Relaxed structures: GaAs0.875P0.125/AlAs0.0625P0.9375 on GaAs(001)

Each layer is strained to the substrate's lattice, and an alloy is one quasirandom cell.

A superlattice of the two layers (Al24As23Ga24P25), relaxed in r2SCAN:
96
Lattice="7.9917 0 0 0 7.9917 0 0 0 32.6768" pbc="T T T"
Ga 4.001 0 0.671
Ga 7.987 0.001 0.67
Ga 4.051 3.995 0.725
Ga 7.936 3.994 0.723
As 1.997 0.002 2.077
As 5.996 0.002 2.085
As 1.996 3.994 2.081
P 5.996 3.994 2.101
Ga 1.994 2 3.489
Ga 5.998 2.041 3.46
Ga 1.997 5.992 3.482
Ga 5.996 5.951 3.453
As 4.002 2.004 4.879
As 7.985 2.004 4.901
As 4.003 5.988 4.876
As 7.986 5.988 4.881
Ga 0.001 4.007 6.311
Ga 3.995 3.996 6.292
Ga 4.002 7.991 6.283
Ga 7.985 7.981 6.302
As 2.007 4.005 7.71
As 5.985 4.005 7.71
As 2.007 7.982 7.708
As 5.985 7.983 7.709
Ga 2.001 2.003 9.106
Ga 5.991 1.997 9.1
Ga 2.046 5.988 9.145
Ga 5.947 5.994 9.137
As 4.001 2.003 10.512
As 7.987 2.004 10.51
P 4.002 5.988 10.509
As 7.986 5.988 10.506
Ga 4.035 4.042 11.891
Ga 7.949 4 11.93
Ga 3.998 7.944 11.864
Ga 7.99 7.989 11.901
As 2.006 4.006 13.286
P 5.983 4.006 13.265
As 2.008 7.982 13.293
As 5.984 7.983 13.29
Ga 5.982 2.056 14.632
Ga 2.01 2.001 14.689
Ga 5.993 5.936 14.652
Ga 1.998 5.99 14.71
As 4.016 2.017 16.091
As 7.972 2.017 16.069
As 4.016 5.975 16.097
As 7.971 5.975 16.094
Al 4.053 0.001 17.473
Al 7.934 0.006 17.465
Al 4 3.995 17.529
Al 7.987 3.99 17.521
As 1.996 0.002 18.815
P 5.996 0.002 18.847
P 1.996 3.994 18.841
P 5.996 3.994 18.849
Al 1.997 2.034 20.192
Al 5.994 2.001 20.17
Al 1.996 5.958 20.188
Al 5.996 5.991 20.166
P 4 2.003 21.495
P 7.987 2.003 21.496
P 4.001 5.989 21.491
P 7.987 5.989 21.495
Al 0.001 0 22.807
Al 3.995 -0.001 22.805
Al 4 3.997 22.812
Al 7.987 3.996 22.814
P 1.998 0 24.124
P 5.993 0 24.122
P 1.998 3.996 24.125
P 5.993 3.996 24.124
Al 1.998 1.997 25.442
Al 5.993 2.003 25.434
Al 1.998 5.995 25.443
Al 5.994 5.989 25.435
P 4.001 2.003 26.754
P 7.987 2.003 26.752
P 4.001 5.989 26.753
P 7.987 5.989 26.754
Al 4.033 0 28.058
Al 7.955 0 28.057
Al 3.998 3.996 28.081
Al 7.989 3.995 28.081
As 1.998 0 29.429
P 5.994 0 29.407
P 1.998 3.996 29.4
P 5.994 3.996 29.398
Al 5.993 2.003 30.719
Al 5.996 5.989 30.718
Al 1.999 2.053 30.773
Al 1.996 5.939 30.771
P 4.013 2.016 32.052
P 7.974 2.016 32.051
P 4.013 5.975 32.054
P 7.974 5.975 32.053
